Relaxed crystal structures

NiIn8Se7 (R3m), relaxed in r2SCAN+rVV10:
{"group": "R3m", "cell": {"a": 7.963, "c": 23.478}, "sites": [["In", "3a", 0, 0, 0], ["In", "9b", 0.5036, 0.4964, -0.0037], ["In", "3a", 0, 0, 0.1153], ["In", "9b", 0.522, 0.478, 0.1172], ["Ni", "3a", 0, 0, 0.8553], ["Se", "9b", 0.503, 0.497, 0.8285], ["Se", "3a", 0, 0, 0.6057], ["Se", "9b", 0.4948, 0.5052, 0.6066]]}

In31NbSe32 (R3m), relaxed in r2SCAN+rVV10:
{"group": "R3m", "cell": {"a": 16.059, "c": 25.04}, "sites": [["In", "3a", 0, 0, 0.003], ["In", "9b", 0.2469, 0.7531, -0.0194], ["In", "9b", 0.5017, 0.4983, -0.0243], ["In", "9b", 0.75, 0.25, -0.0239], ["In", "18c", 0.2459, 0.0022, -0.0242], ["Nb", "3a", 0, 0, 0.187], ["In", "9b", 0.2495, 0.7505, 0.0913], ["In", "9b", 0.4996, 0.5004, 0.0877], ["In", "9b", 0.7499, 0.2501, 0.0872], ["In", "18c", 0.2457, -0.0029, 0.0873], ["Se", "3a", 0, 0, 0.8047], ["Se", "9b", 0.253, 0.747, 0.8028], ["Se", "9b", 0.4996, 0.5004, 0.8075], ["Se", "9b", 0.7505, 0.2495, 0.8066], ["Se", "18c", 0.2508, -0.0007, 0.8034], ["Se", "3a", 0, 0, 0.5919], ["Se", "9b", 0.2532, 0.7468, 0.5936], ["Se", "9b", 0.5, 0.5, 0.593], ["Se", "9b", 0.7459, 0.2541, 0.5943], ["Se", "18c", 0.251, -0.0006, 0.5925]]}

NiIn8Se6 (Pnnm), relaxed in r2SCAN+rVV10:
{"group": "Pnnm", "cell": {"a": 12.227, "b": 15.767, "c": 4.062}, "sites": [["In", "4g", 0.0367, 0.1847, 0], ["In", "4g", 0.1006, 0.4218, 0], ["In", "4g", 0.143, 0.0276, 0], ["In", "4g", 0.1463, 0.708, 0], ["Se", "4g", 0.3347, 0.4222, 0], ["Se", "4g", 0.353, 0.0931, 0], ["Se", "4g", 0.3497, 0.7634, 0], ["Ni", "2d", 0, 0.5, 0.5]]}

BaInSe (P4/nmm), relaxed in r2SCAN+rVV10:
{"group": "P4/nmm", "origin": 2, "cell": {"a": 4.785, "c": 17.618}, "sites": [["In", "2a", 0.75, 0.25, 0], ["In", "2c", 0.25, 0.25, 0.0877], ["Se", "2c", 0.25, 0.25, 0.2353], ["Ba", "2c", 0.25, 0.25, 0.4123], ["Se", "2c", 0.25, 0.25, 0.5985], ["Ba", "2c", 0.25, 0.25, 0.7937]]}

LaInSe (P4/nmm), relaxed in r2SCAN+rVV10:
{"group": "P4/nmm", "origin": 2, "cell": {"a": 4.212, "c": 9.66}, "sites": [["In", "2a", 0.75, 0.25, 0], ["La", "2c", 0.25, 0.25, 0.308], ["Se", "2c", 0.25, 0.25, 0.6275]]}

Ba13In14OSe12 (Cm), relaxed in r2SCAN+rVV10:
{"group": "Cm", "cell": {"a": 6.573, "b": 119.777, "c": 6.573, "beta": 89.87}, "sites": [["Se", "2a", 0, 0, 0], ["Se", "2a", 0.5, 0, 0.5], ["Ba", "2a", 0.5, 0, 0], ["Ba", "2a", 0, 0, 0.5], ["Ba", "4b", 0, 0.0277, 0], ["Ba", "4b", 0.5, 0.0276, 0.5], ["Se", "4b", 0.5, 0.0276, 0], ["Se", "4b", 0, 0.0276, 0.5], ["Se", "4b", 0.0001, 0.0554, 0.0001], ["Se", "4b", 0.4999, 0.0552, 0.4999], ["Ba", "4b", 0.5, 0.0553, -0.0001], ["Ba", "4b", -0.0001, 0.0553, 0.5001], ["Ba", "4b", 0.0001, 0.0831, 0.0002], ["Ba", "4b", 0.4998, 0.0827, 0.4998], ["Se", "4b", 0.5002, 0.0829, -0.0002], ["Se", "4b", -0.0002, 0.0829, 0.5002], ["Se", "4b", 0.0007, 0.1111, 0.0008], ["Se", "4b", 0.4994, 0.1101, 0.4993], ["Ba", "4b", 0.5003, 0.1105, -0.0006], ["Ba", "4b", -0.0005, 0.1105, 0.5004], ["Ba", "4b", 0, 0.1399, 0.0003], ["Ba", "4b", 0.498, 0.1373, 0.4977], ["Se", "4b", 0.5014, 0.138, -0.0029], ["Se", "4b", -0.0025, 0.138, 0.5017], ["O", "4b", 0.062, 0.1622, 0.0623], ["Se", "4b", 0.4935, 0.1642, 0.4922], ["Ba", "4b", 0.4431, 0.1647, -0.0068], ["Ba", "4b", -0.0059, 0.1646, 0.4442], ["In", "4b", -0.0486, 0.1787, -0.0454], ["In", "4b", 0.3852, 0.1883, 0.3803], ["In", "4b", 0.317, 0.1931, -0.151], ["In", "4b", -0.1378, 0.1932, 0.3235], ["In", "4b", 0.0788, 0.2116, 0.0757], ["In", "4b", 0.0929, 0.2108, 0.5843], ["In", "4b", 0.5899, 0.21, 0.0818], ["In", "4b", 0.6077, 0.2094, 0.6005], ["In", "4b", -0.1475, 0.2304, -0.1623], ["In", "4b", 0.3688, 0.2287, 0.348], ["In", "4b", 0.3657, 0.2309, -0.1544], ["In", "4b", -0.1446, 0.2309, 0.3398], ["In", "4b", 0.1308, 0.2494, 0.0988], ["In", "4b", 0.1165, 0.2497, 0.5909]]}

Ba5In4Se3 (I4/mmm), relaxed in r2SCAN:
{"group": "I4/mmm", "cell": {"a": 4.808, "c": 37.163}, "sites": [["Ba", "2a", 0, 0, 0], ["Se", "2b", 0, 0, 0.5], ["Se", "4e", 0, 0, 0.0882], ["Ba", "4e", 0, 0, 0.1759], ["In", "4d", 0, 0.5, 0.25], ["In", "4e", 0, 0, 0.3008], ["Ba", "4e", 0, 0, 0.4116]]}

Ba28In24OSe19 (Cm), relaxed in r2SCAN+rVV10:
{"group": "Cm", "cell": {"a": 9.54, "b": 9.55, "c": 53.377, "beta": 89.92}, "sites": [["O", "2a", 0.072, 0, -0.0005], ["Se", "2a", 0.4978, 0, 0.0007], ["Ba", "4b", 0.215, 0.2152, -0.0006], ["Ba", "2a", 0.0009, 0, 0.0546], ["Ba", "2a", 0.5032, 0, 0.0606], ["Se", "4b", 0.2538, 0.2509, 0.0585], ["Se", "2a", 0.0034, 0, 0.1177], ["Se", "2a", 0.5029, 0, 0.1208], ["Ba", "4b", 0.253, 0.25, 0.12], ["Ba", "2a", 0.0028, 0, 0.1806], ["Ba", "2a", 0.5026, 0, 0.1818], ["Se", "4b", 0.2527, 0.2501, 0.1811], ["Se", "2a", 0.0023, 0, 0.2423], ["Se", "2a", 0.5022, 0, 0.2429], ["Ba", "4b", 0.2522, 0.25, 0.2427], ["Ba", "2a", 0.0018, 0, 0.304], ["Ba", "2a", 0.5018, 0, 0.3043], ["Se", "4b", 0.2518, 0.25, 0.3042], ["Se", "2a", 0.0013, 0, 0.3657], ["Se", "2a", 0.5013, 0, 0.3659], ["Ba", "4b", 0.2513, 0.25, 0.3656], ["Ba", "2a", 0.0009, 0, 0.427], ["Ba", "2a", 0.5009, 0, 0.4271], ["Se", "4b", 0.2509, 0.25, 0.4273], ["Se", "2a", 0.0004, 0, 0.4891], ["Se", "2a", 0.5004, 0, 0.4892], ["Ba", "4b", 0.2504, 0.25, 0.4883], ["Ba", "2a", 0, 0, 0.5497], ["Ba", "2a", 0.5, 0, 0.5498], ["Se", "4b", 0.25, 0.25, 0.5499], ["Ba", "4b", 0.2495, 0.25, 0.6103], ["In", "2a", -0.0006, 0, 0.6266], ["In", "2a", 0.4994, 0, 0.6266], ["In", "2a", 0.249, 0, 0.6618], ["In", "2a", 0.7492, 0, 0.6618], ["In", "4b", -0.0009, 0.2499, 0.6618], ["In", "4b", 0.2488, 0.25, 0.6931], ["Ba", "2a", -0.0014, 0, 0.7196], ["Ba", "2a", 0.4986, 0, 0.7194], ["In", "4b", 0.2485, 0.25, 0.746], ["In", "2a", 0.2491, 0, 0.7773], ["In", "2a", 0.747, 0, 0.7773], ["In", "4b", -0.0018, 0.2511, 0.7776], ["In", "2a", -0.0023, 0, 0.8084], ["In", "2a", 0.4978, 0, 0.8093], ["Ba", "4b", 0.2474, 0.25, 0.8354], ["In", "2a", -0.003, 0, 0.861], ["In", "2a", 0.4972, 0, 0.8624], ["In", "2a", 0.2426, 0, 0.8931], ["In", "2a", 0.7512, 0, 0.8931], ["In", "4b", -0.0025, 0.2456, 0.8931], ["In", "4b", 0.2478, 0.2494, 0.928], ["Ba", "2a", -0.005, 0, 0.9492], ["Ba", "2a", 0.4985, 0, 0.9418]]}

Na2Ba5In8Se5 (I4/mmm), relaxed in r2SCAN:
{"group": "I4/mmm", "cell": {"a": 4.626, "c": 60.181}, "sites": [["Ba", "2a", 0, 0, 0], ["Se", "2b", 0, 0, 0.5], ["Se", "4e", 0, 0, 0.0556], ["Ba", "4e", 0, 0, 0.4445], ["Ba", "4e", 0, 0, 0.1108], ["Se", "4e", 0, 0, 0.3895], ["Na", "4e", 0, 0, 0.3409], ["In", "4e", 0, 0, 0.1736], ["In", "8g", 0, 0.5, 0.2084], ["In", "4e", 0, 0, 0.2528]]}

Ra28In24OSe19 (Cm), relaxed in r2SCAN+rVV10:
{"group": "Cm", "cell": {"a": 9.788, "b": 9.771, "c": 54.519, "beta": 90.07}, "sites": [["O", "2a", 0.0685, 0, -0.0023], ["Se", "2a", 0.4933, 0, -0.0017], ["Ra", "4b", 0.2127, 0.2176, -0.0037], ["Ra", "2a", -0.0018, 0, 0.051], ["Ra", "2a", 0.4999, 0, 0.0584], ["Se", "4b", 0.2509, 0.251, 0.0561], ["Se", "2a", 0.0016, 0, 0.1159], ["Se", "2a", 0.501, 0, 0.1193], ["Ra", "4b", 0.2511, 0.2501, 0.118], ["Ra", "2a", 0.0018, 0, 0.1792], ["Ra", "2a", 0.5016, 0, 0.1807], ["Se", "4b", 0.2517, 0.2501, 0.18], ["Se", "2a", 0.0022, 0, 0.2417], ["Se", "2a", 0.5022, 0, 0.2425], ["Ra", "4b", 0.2522, 0.25, 0.2421], ["Ra", "2a", 0.0027, 0, 0.304], ["Ra", "2a", 0.5027, 0, 0.3044], ["Se", "4b", 0.2527, 0.25, 0.3043], ["Se", "2a", 0.0032, 0, 0.3664], ["Se", "2a", 0.5032, 0, 0.3666], ["Ra", "4b", 0.2532, 0.25, 0.3662], ["Ra", "2a", 0.0037, 0, 0.4284], ["Ra", "2a", 0.5037, 0, 0.4284], ["Se", "4b", 0.2537, 0.25, 0.4285], ["Se", "2a", 0.0042, 0, 0.491], ["Se", "2a", 0.5042, 0, 0.4911], ["Ra", "4b", 0.2542, 0.25, 0.4903], ["Ra", "2a", 0.0047, 0, 0.5527], ["Ra", "2a", 0.5047, 0, 0.5527], ["Se", "4b", 0.2547, 0.25, 0.552], ["Ra", "4b", 0.2549, 0.25, 0.6133], ["In", "2a", 0.0062, 0, 0.631], ["In", "2a", 0.5062, 0, 0.631], ["In", "2a", 0.2557, 0, 0.6646], ["In", "2a", 0.756, 0, 0.6646], ["In", "4b", 0.0013, 0.2499, 0.6646], ["In", "4b", 0.2499, 0.25, 0.6947], ["Ra", "2a", 0.0029, 0, 0.7209], ["Ra", "2a", 0.5029, 0, 0.7207], ["In", "4b", 0.2592, 0.2499, 0.7473], ["In", "2a", 0.2402, 0, 0.7774], ["In", "2a", 0.7379, 0, 0.7774], ["In", "4b", 0.006, 0.2511, 0.7774], ["In", "2a", -0.0143, 0, 0.8069], ["In", "2a", 0.4861, 0, 0.8079], ["Ra", "4b", 0.242, 0.25, 0.834], ["In", "2a", -0.0056, 0, 0.8593], ["In", "2a", 0.4952, 0, 0.8608], ["In", "2a", 0.239, 0, 0.8901], ["In", "2a", 0.7481, 0, 0.8902], ["In", "4b", -0.01, 0.2452, 0.8901], ["In", "4b", 0.2401, 0.2488, 0.9235], ["Ra", "2a", -0.0117, 0, 0.9458], ["Ra", "2a", 0.4928, 0, 0.9386]]}

Ra24Ba4In24OSe19 (Cm), relaxed in r2SCAN+rVV10:
{"group": "Cm", "cell": {"a": 9.767, "b": 9.753, "c": 54.188, "beta": 90.1}, "sites": [["O", "2a", 0.0657, 0, -0.0057], ["Se", "2a", 0.4922, 0, -0.0037], ["Ra", "4b", 0.2119, 0.2182, -0.0054], ["Ra", "2a", -0.0033, 0, 0.0501], ["Ra", "2a", 0.4989, 0, 0.0569], ["Se", "4b", 0.2498, 0.2507, 0.055], ["Se", "2a", 0.0002, 0, 0.115], ["Se", "2a", 0.4998, 0, 0.1184], ["Ra", "4b", 0.2498, 0.25, 0.1172], ["Ra", "2a", 0.0006, 0, 0.1788], ["Ra", "2a", 0.5006, 0, 0.1802], ["Se", "4b", 0.2506, 0.2501, 0.1796], ["Se", "2a", 0.0013, 0, 0.2417], ["Se", "2a", 0.5013, 0, 0.2425], ["Ra", "4b", 0.2513, 0.25, 0.2421], ["Ra", "2a", 0.002, 0, 0.3045], ["Ra", "2a", 0.502, 0, 0.3048], ["Se", "4b", 0.252, 0.25, 0.3047], ["Se", "2a", 0.0028, 0, 0.3671], ["Se", "2a", 0.5028, 0, 0.3673], ["Ra", "4b", 0.2528, 0.25, 0.3671], ["Ra", "2a", 0.0035, 0, 0.4297], ["Ra", "2a", 0.5035, 0, 0.4297], ["Se", "4b", 0.2535, 0.25, 0.4297], ["Se", "2a", 0.0042, 0, 0.4925], ["Se", "2a", 0.5042, 0, 0.4926], ["Ra", "4b", 0.2542, 0.25, 0.4921], ["Ra", "2a", 0.0049, 0, 0.5548], ["Ra", "2a", 0.5049, 0, 0.5549], ["Se", "4b", 0.255, 0.25, 0.5543], ["Ba", "4b", 0.2554, 0.25, 0.6144], ["In", "2a", 0.0064, 0, 0.6295], ["In", "2a", 0.5064, 0, 0.6296], ["In", "2a", 0.2563, 0, 0.6636], ["In", "2a", 0.7566, 0, 0.6636], ["In", "4b", 0.003, 0.2499, 0.6637], ["In", "4b", 0.2519, 0.25, 0.694], ["Ra", "2a", 0.0046, 0, 0.7203], ["Ra", "2a", 0.5045, 0, 0.7201], ["In", "4b", 0.2599, 0.25, 0.7469], ["In", "2a", 0.2443, 0, 0.7772], ["In", "2a", 0.7418, 0, 0.7772], ["In", "4b", 0.0073, 0.2513, 0.7772], ["In", "2a", -0.0096, 0, 0.8069], ["In", "2a", 0.4905, 0, 0.808], ["Ra", "4b", 0.2456, 0.2501, 0.8343], ["In", "2a", -0.0022, 0, 0.8595], ["In", "2a", 0.4979, 0, 0.8612], ["In", "2a", 0.2417, 0, 0.8908], ["In", "2a", 0.7521, 0, 0.8907], ["In", "4b", -0.0054, 0.2447, 0.8907], ["In", "4b", 0.2453, 0.2499, 0.9244], ["Ba", "2a", -0.0072, 0, 0.9449], ["Ba", "2a", 0.4964, 0, 0.9375]]}

RbRa27In24OSe19 (Cm), relaxed in r2SCAN:
{"group": "Cm", "cell": {"a": 9.838, "b": 9.825, "c": 55.189, "beta": 89.94}, "sites": [["O", "2a", 0.0815, 0, 0.0073], ["Se", "2a", 0.4941, 0, -0.0011], ["Ra", "4b", 0.2111, 0.2133, -0.0008], ["Ra", "2a", 0.005, 0, 0.0542], ["Ra", "2a", 0.5032, 0, 0.0596], ["Se", "4b", 0.2554, 0.253, 0.0583], ["Se", "2a", 0.007, 0, 0.1194], ["Se", "2a", 0.5049, 0, 0.1206], ["Ra", "4b", 0.2556, 0.2506, 0.1197], ["Ra", "2a", 0.0057, 0, 0.1809], ["Ra", "2a", 0.5053, 0, 0.1817], ["Se", "4b", 0.2555, 0.2503, 0.1818], ["Se", "2a", 0.0054, 0, 0.2434], ["Se", "2a", 0.5052, 0, 0.2437], ["Ra", "4b", 0.2553, 0.2501, 0.2431], ["Ra", "2a", 0.0051, 0, 0.3048], ["Ra", "2a", 0.505, 0, 0.3049], ["Se", "4b", 0.2551, 0.25, 0.3053], ["Se", "2a", 0.0048, 0, 0.3671], ["Se", "2a", 0.5048, 0, 0.3671], ["Ra", "4b", 0.2548, 0.25, 0.3666], ["Ra", "2a", 0.0046, 0, 0.4284], ["Ra", "2a", 0.5046, 0, 0.4284], ["Se", "4b", 0.2546, 0.25, 0.4287], ["Se", "2a", 0.0042, 0, 0.4908], ["Se", "2a", 0.5042, 0, 0.4909], ["Ra", "4b", 0.2542, 0.25, 0.49], ["Ra", "2a", 0.0038, 0, 0.5519], ["Ra", "2a", 0.5038, 0, 0.5519], ["Se", "4b", 0.2538, 0.25, 0.5516], ["Ra", "4b", 0.2533, 0.25, 0.6128], ["In", "2a", 0.0039, 0, 0.6304], ["In", "2a", 0.5039, 0, 0.6305], ["In", "2a", 0.253, 0, 0.6638], ["In", "2a", 0.7532, 0, 0.6639], ["In", "4b", 0.0003, 0.2499, 0.6638], ["In", "4b", 0.249, 0.25, 0.6938], ["Ra", "2a", 0.0006, 0, 0.7199], ["Ra", "2a", 0.5006, 0, 0.7198], ["In", "4b", 0.2545, 0.2499, 0.7461], ["In", "2a", 0.2416, 0, 0.7763], ["In", "2a", 0.7394, 0, 0.7762], ["In", "4b", 0.0018, 0.2511, 0.7763], ["In", "2a", -0.0125, 0, 0.806], ["In", "2a", 0.4882, 0, 0.8068], ["Ra", "4b", 0.2413, 0.2498, 0.8331], ["In", "2a", -0.0071, 0, 0.8581], ["In", "2a", 0.4947, 0, 0.8593], ["In", "2a", 0.2375, 0, 0.889], ["In", "2a", 0.7464, 0, 0.8896], ["In", "4b", -0.0139, 0.2453, 0.8895], ["In", "4b", 0.2342, 0.2464, 0.9226], ["Rb", "2a", -0.0207, 0, 0.9467], ["Ra", "2a", 0.49, 0, 0.9395]]}

RbRa27In24OSe19 (Cm), relaxed in r2SCAN+rVV10:
{"group": "Cm", "cell": {"a": 9.766, "b": 9.753, "c": 54.811, "beta": 89.93}, "sites": [["O", "2a", 0.0798, 0, 0.0058], ["Se", "2a", 0.4958, 0, -0.0012], ["Ra", "4b", 0.213, 0.2148, -0.0016], ["Ra", "2a", 0.0045, 0, 0.0534], ["Ra", "2a", 0.5034, 0, 0.0594], ["Se", "4b", 0.2555, 0.2525, 0.0578], ["Se", "2a", 0.0069, 0, 0.1187], ["Se", "2a", 0.5051, 0, 0.1204], ["Ra", "4b", 0.2557, 0.2505, 0.1192], ["Ra", "2a", 0.0058, 0, 0.1805], ["Ra", "2a", 0.5054, 0, 0.1815], ["Se", "4b", 0.2556, 0.2503, 0.1814], ["Se", "2a", 0.0054, 0, 0.2431], ["Se", "2a", 0.5052, 0, 0.2435], ["Ra", "4b", 0.2553, 0.2501, 0.2428], ["Ra", "2a", 0.0051, 0, 0.3046], ["Ra", "2a", 0.505, 0, 0.3048], ["Se", "4b", 0.2551, 0.25, 0.3051], ["Se", "2a", 0.0048, 0, 0.3669], ["Se", "2a", 0.5048, 0, 0.367], ["Ra", "4b", 0.2548, 0.25, 0.3665], ["Ra", "2a", 0.0045, 0, 0.4284], ["Ra", "2a", 0.5045, 0, 0.4284], ["Se", "4b", 0.2545, 0.25, 0.4287], ["Se", "2a", 0.0041, 0, 0.491], ["Se", "2a", 0.5041, 0, 0.491], ["Ra", "4b", 0.2541, 0.25, 0.49], ["Ra", "2a", 0.0036, 0, 0.5522], ["Ra", "2a", 0.5037, 0, 0.5522], ["Se", "4b", 0.2537, 0.25, 0.5517], ["Ra", "4b", 0.2531, 0.25, 0.6127], ["In", "2a", 0.0036, 0, 0.6303], ["In", "2a", 0.5037, 0, 0.6304], ["In", "2a", 0.2529, 0, 0.6639], ["In", "2a", 0.7531, 0, 0.6639], ["In", "4b", 0.0003, 0.2499, 0.6638], ["In", "4b", 0.2491, 0.2499, 0.6939], ["Ra", "2a", 0.0005, 0, 0.7201], ["Ra", "2a", 0.5005, 0, 0.7199], ["In", "4b", 0.2538, 0.2499, 0.7462], ["In", "2a", 0.2435, 0, 0.7764], ["In", "2a", 0.7409, 0, 0.7763], ["In", "4b", 0.0015, 0.2513, 0.7764], ["In", "2a", -0.0104, 0, 0.8061], ["In", "2a", 0.4903, 0, 0.8071], ["Ra", "4b", 0.2429, 0.2498, 0.8331], ["In", "2a", -0.0058, 0, 0.8581], ["In", "2a", 0.496, 0, 0.8595], ["In", "2a", 0.2386, 0, 0.8892], ["In", "2a", 0.7485, 0, 0.8898], ["In", "4b", -0.0118, 0.2448, 0.8897], ["In", "4b", 0.2365, 0.2466, 0.923], ["Rb", "2a", -0.0187, 0, 0.9478], ["Ra", "2a", 0.4918, 0, 0.9395]]}
